Relaxed structures from a DFT study of GaEt3 adsorbed on bare bixbyite Y2O3(111)

They can include metastable forms and reference structures, such as a clean host or a free molecule. Learned potentials proposed many of the starting structures, and made any amorphous part.

A slab (C6GaH15O72Y48), relaxed in r2SCAN+rVV10 with the first 40 atoms held:
142
Lattice="14.9658 0 0 -7.4829 12.9608 0 0 0 29" pbc="T T F"
O -0.028 6.558 5
O -1.793 9.699 5
O 1.81 9.658 5.001
O 3.585 6.307 5.317
O -3.818 6.697 5.316
O 0.222 12.912 5.317
O 9.199 3.11 5.449
O 7.665 6.412 5.45
O 10.955 0.029 5.457
O 5.573 3.434 5.451
O 2.027 3.454 5.459
O 9.457 9.473 5.458
Y 7.277 2.026 5.811
Y 9.565 5.29 5.811
Y 5.596 5.64 5.811
Y -0.003 8.639 5.75
Y -1.866 5.791 5.893
Y 3.393 8.45 5.894
Y -1.538 11.675 5.894
Y 11.103 2.109 6.04
Y 3.754 2.286 6.041
Y 1.62 5.535 6.039
Y 7.582 8.562 6.041
Y -3.504 8.785 6.039
Y 1.873 11.597 6.039
Y 0.318 2.337 6.259
Y -5.621 11.512 6.259
Y 5.294 12.068 6.259
O 1.976 0.774 6.368
O 13.301 1.325 6.368
O 7.161 10.857 6.368
O 5.379 0.816 6.641
O 11.563 4.25 6.64
O 5.496 7.889 6.642
O -0.355 4.382 6.806
O 3.86 10.463 6.805
O -3.515 11.072 6.805
O -1.696 7.598 7.076
O 1.743 7.694 7.076
O -0.058 10.624 7.076
O 7.551 2.279 7.979
O 5.679 5.271 7.977
O 9.207 5.398 7.979
O 10.996 1.9 8.215
O 3.625 2.48 8.215
O 7.818 8.574 8.213
O 0.288 2.113 8.44
O 2.009 5.124 8.357
O -4.048 8.649 8.36
O -5.804 11.649 8.44
O 2.032 12.137 8.355
O 5.508 12.159 8.44
Y 2.134 0.875 8.838
Y 5.575 1.335 8.81
Y 13.133 1.413 8.825
Y 11.008 4.165 8.815
Y 5.848 7.455 8.81
Y 7.172 10.667 8.839
Y 0.001 4.329 9.018
Y 7.476 4.316 9.016
Y -3.745 10.791 9.022
Y 3.738 10.802 9.014
Y 9.107 1.179 9.224
Y 3.948 4.475 9.225
Y 1.834 7.23 9.198
Y 9.381 7.295 9.217
Y -2.136 7.748 9.21
Y 0.303 10.927 9.2
O -0.282 6.523 9.592
O 1.977 9.454 9.586
O -1.689 9.947 9.602
O -2.013 3.511 9.685
O 5.443 9.464 9.679
O -3.444 12.94 9.682
O 7.141 0.062 9.822
O 11.326 6.149 9.846
O 3.974 6.73 9.826
O 5.75 3.234 10.057
O 9.276 3.358 10.051
O 7.402 6.353 10.053
O 13.218 0.945 10.958
O 1.685 1.043 10.965
O 7.538 10.966 10.968
O 0.318 4.26 11.246
O -3.976 10.511 11.239
O 3.619 11.137 11.229
O 9.462 0.746 11.397
O 3.38 4.379 11.391
O 9.562 7.827 11.383
O 1.674 7.332 11.59
O -1.959 7.835 11.617
O 0.311 10.735 11.667
Y -0.274 6.33 11.796
Y 2.183 9.534 11.768
Y -1.867 10.069 11.784
Y 7.375 0.069 11.994
Y -1.618 3.067 11.967
Y 11.155 6.427 12.028
Y 3.837 6.521 12.002
Y 5.599 9.994 11.996
Y -3.985 12.808 11.997
Y 11.562 0.183 12.14
Y 1.855 2.848 12.155
Y 9.356 2.998 12.215
Y 5.387 3.342 12.224
Y 7.66 6.605 12.22
Y 9.015 9.917 12.164
Y 7.482 12.948 12.285
O 7.288 2.223 12.579
O 9.376 5.204 12.558
O 5.747 5.52 12.583
O 3.996 8.603 12.58
O -1.982 12.116 12.57
O 3.803 1.936 12.724
O 11.38 2.341 12.699
O -2.041 5.169 12.692
O 7.247 8.679 12.721
O 0.006 2.071 13.034
O -5.697 11.899 13.04
O 5.663 11.938 13.031
H 1.279 5.294 13.589
H 0.111 7.628 13.93
H -3.337 8.039 13.963
Ga -1.904 5.82 14.515
H 10.558 6.736 14.539
C 1.149 5.812 14.555
C -0.066 6.75 14.578
C -3.416 7.197 14.678
H 2.096 6.326 14.765
H 11.133 3.406 14.97
H 1.03 5.015 15.293
H -1.382 3.511 15.451
H -0.115 7.203 15.574
C -2.044 4.317 15.788
C 11.491 3.792 15.929
C -3.362 7.779 16.097
H 10.799 4.576 16.252
H -2.417 8.296 16.276
H -4.167 8.492 16.297
H 11.419 2.977 16.655
H -1.656 4.635 16.762
H -3.437 6.983 16.841

A slab (C6GaH15O72Y48), relaxed in r2SCAN+rVV10 with the first 40 atoms held:
142
Lattice="14.9658 0 0 -7.4829 12.9608 0 0 0 29" pbc="T T F"
O -0.028 6.558 5
O -1.793 9.699 5
O 1.81 9.658 5.001
O 3.585 6.307 5.317
O -3.818 6.697 5.316
O 0.222 12.912 5.317
O 9.199 3.11 5.449
O 7.665 6.412 5.45
O 10.955 0.029 5.457
O 5.573 3.434 5.451
O 2.027 3.454 5.459
O 9.457 9.473 5.458
Y 7.277 2.026 5.811
Y 9.565 5.29 5.811
Y 5.596 5.64 5.811
Y -0.003 8.639 5.75
Y -1.866 5.791 5.893
Y 3.393 8.45 5.894
Y -1.538 11.675 5.894
Y 11.103 2.109 6.04
Y 3.754 2.286 6.041
Y 1.62 5.535 6.039
Y 7.582 8.562 6.041
Y -3.504 8.785 6.039
Y 1.873 11.597 6.039
Y 0.318 2.337 6.259
Y -5.621 11.512 6.259
Y 5.294 12.068 6.259
O 1.976 0.774 6.368
O 13.301 1.325 6.368
O 7.161 10.857 6.368
O 5.379 0.816 6.641
O 11.563 4.25 6.64
O 5.496 7.889 6.642
O -0.355 4.382 6.806
O 3.86 10.463 6.805
O -3.515 11.072 6.805
O -1.696 7.598 7.076
O 1.743 7.694 7.076
O -0.058 10.624 7.076
O 7.551 2.286 7.977
O 5.677 5.276 7.98
O 9.204 5.401 7.977
O 10.996 1.898 8.213
O 3.625 2.484 8.216
O 7.815 8.576 8.214
O 0.292 2.107 8.44
O 2.009 5.13 8.357
O -4.055 8.654 8.358
O -5.8 11.651 8.441
O 2.029 12.135 8.36
O 5.504 12.157 8.441
Y 2.137 0.875 8.829
Y 5.58 1.344 8.81
Y 13.132 1.411 8.837
Y 11.011 4.162 8.81
Y 5.848 7.46 8.81
Y 7.171 10.671 8.838
Y 0.001 4.32 9.015
Y 7.479 4.324 9.017
Y -3.736 10.792 9.017
Y 3.729 10.798 9.024
Y 9.107 1.183 9.213
Y 3.946 4.482 9.226
Y 1.826 7.238 9.204
Y 9.38 7.299 9.225
Y -2.143 7.749 9.197
Y 0.294 10.924 9.209
O -0.286 6.519 9.588
O 1.973 9.446 9.61
O -1.699 9.934 9.588
O -2.011 3.51 9.678
O 5.445 9.469 9.682
O -3.435 12.945 9.691
O 7.138 0.072 9.825
O 11.32 6.147 9.826
O 3.963 6.741 9.823
O 5.751 3.243 10.055
O 9.279 3.365 10.054
O 7.405 6.36 10.058
O 13.211 0.944 10.966
O 1.694 1.034 10.963
O 7.543 10.976 10.966
O 0.35 4.253 11.23
O -3.953 10.556 11.246
O 3.61 11.145 11.24
O 9.468 0.753 11.386
O 3.395 4.388 11.4
O 9.583 7.839 11.39
O -1.976 7.837 11.589
O 0.265 10.746 11.599
O 1.654 7.326 11.678
Y -0.319 6.299 11.77
Y 2.169 9.552 11.811
Y -1.869 10.022 11.793
Y 7.443 0.08 11.995
Y -1.631 3.11 11.995
Y 11.206 6.368 12.002
Y 3.849 6.538 11.996
Y 5.603 10.004 11.995
Y -4.016 12.822 11.976
Y 1.859 2.85 12.142
Y 11.562 0.19 12.156
Y 9.364 3.013 12.222
Y 5.398 3.356 12.218
Y 7.68 6.62 12.225
Y 9.021 9.925 12.156
Y 14.954 0.002 12.287
O 7.293 2.222 12.565
O -2.034 5.193 12.58
O 9.383 5.215 12.581
O 5.76 5.534 12.581
O 4.006 8.615 12.567
O 3.819 1.929 12.702
O 11.37 2.339 12.715
O 7.259 8.696 12.726
O -1.979 12.127 12.726
O 0.021 2.083 13.032
O -5.692 11.916 13.037
O 5.666 11.942 13.041
H -3.629 9.168 13.505
H -1.099 8.914 13.961
H 0.97 9.928 14.024
H 1.059 12.745 14.128
H 2.461 10.839 14.421
C -3.192 9.075 14.514
Ga -1.467 11.617 14.529
C -1.741 9.57 14.576
C 1.408 10.678 14.695
C 0.561 11.961 14.726
H -3.297 8.021 14.802
H 4.989 1.584 14.925
H -3.836 9.666 15.17
H -3.673 12.426 15.509
H -1.364 9.377 15.587
H 1.433 10.195 15.673
H 0.627 12.403 15.727
C -2.628 12.57 15.807
C 5.17 1.104 15.891
H 6.214 1.287 16.164
H 4.547 1.618 16.631
H -2.529 12.103 16.794

The free adsorbate (C6GaH15), relaxed in r2SCAN+rVV10:
22
C6GaH15
Ga 0.007 -0.019 0.049
C -1.605 -2.468 -0.401
C -0.176 -1.926 -0.419
H -1.648 -3.533 -0.648
H -2.069 -2.344 0.58
H -2.241 -1.945 -1.118
H 0.286 -2.08 -1.401
H 0.458 -2.49 0.276
C -1.307 2.493 0.908
C -1.562 1.006 0.661
H -0.978 2.999 -0.003
H -2.201 3.015 1.262
H -0.525 2.648 1.654
H -1.932 0.523 1.574
H -2.366 0.866 -0.071
C 2.885 0.022 -0.673
C 1.765 0.865 -0.062
H 3.038 -0.905 -0.117
H 2.656 -0.262 -1.703
H 3.842 0.552 -0.69
H 1.639 1.803 -0.615
H 2.032 1.178 0.955
